Relaxed point defects in HfMg3Cu8 (R3m)

Each is one defect in a periodic cell, named by the atoms that it adds and removes. Nearby atoms may have rearranged, and its site needn't be the most stable one. Unless it was free, the lattice is the bulk crystal's, which may come from another functional.

One interstitial H atom (Cu24HHf3Mg9), relaxed in r2SCAN with the lattice free:
37
Lattice="0 8.5374 -0.0011 -7.3997 -12.8062 0.0016 0 -11.3842 8.0909" pbc="T T T"
Hf -0.003 0.04 0.023
Hf -4.94 -8.552 0.056
Hf -2.467 -4.283 0.055
Cu -6.159 -10.701 1.525
Cu -6.13 -6.489 1.525
Cu -3.686 -6.405 1.529
Cu -4.904 -4.267 1.516
Cu -1.277 -2.22 1.525
Cu -3.721 -2.136 1.528
Cu -2.502 0.002 1.516
Cu -1.248 2.105 1.523
Cu -0.003 4.235 1.519
H -0.003 -1.141 1.628
Mg -4.938 -8.552 3.111
Mg -2.469 -4.283 3.11
Mg -0.003 0.074 3.162
Cu -4.942 -11.409 3.569
Cu -2.465 -7.14 3.568
Cu -0.003 -2.926 3.591
Mg -4.931 -5.711 4.036
Mg -0.003 -5.684 4.039
Mg -2.476 -1.442 4.036
Cu -6.17 -16.373 5.625
Cu -6.162 -12.11 5.612
Cu -3.706 -12.107 5.605
Cu -4.937 -9.981 5.603
Cu -3.701 -7.838 5.605
Cu -1.245 -7.841 5.612
Cu -2.47 -5.712 5.603
Cu -1.236 -3.567 5.624
Cu -0.003 -1.436 5.572
Mg -4.925 -14.24 7.032
Mg -2.481 -9.972 7.032
Mg -0.003 -5.703 7.033
Cu -4.931 -17.091 7.6
Cu -2.476 -12.822 7.6
Cu -0.003 -8.561 7.592
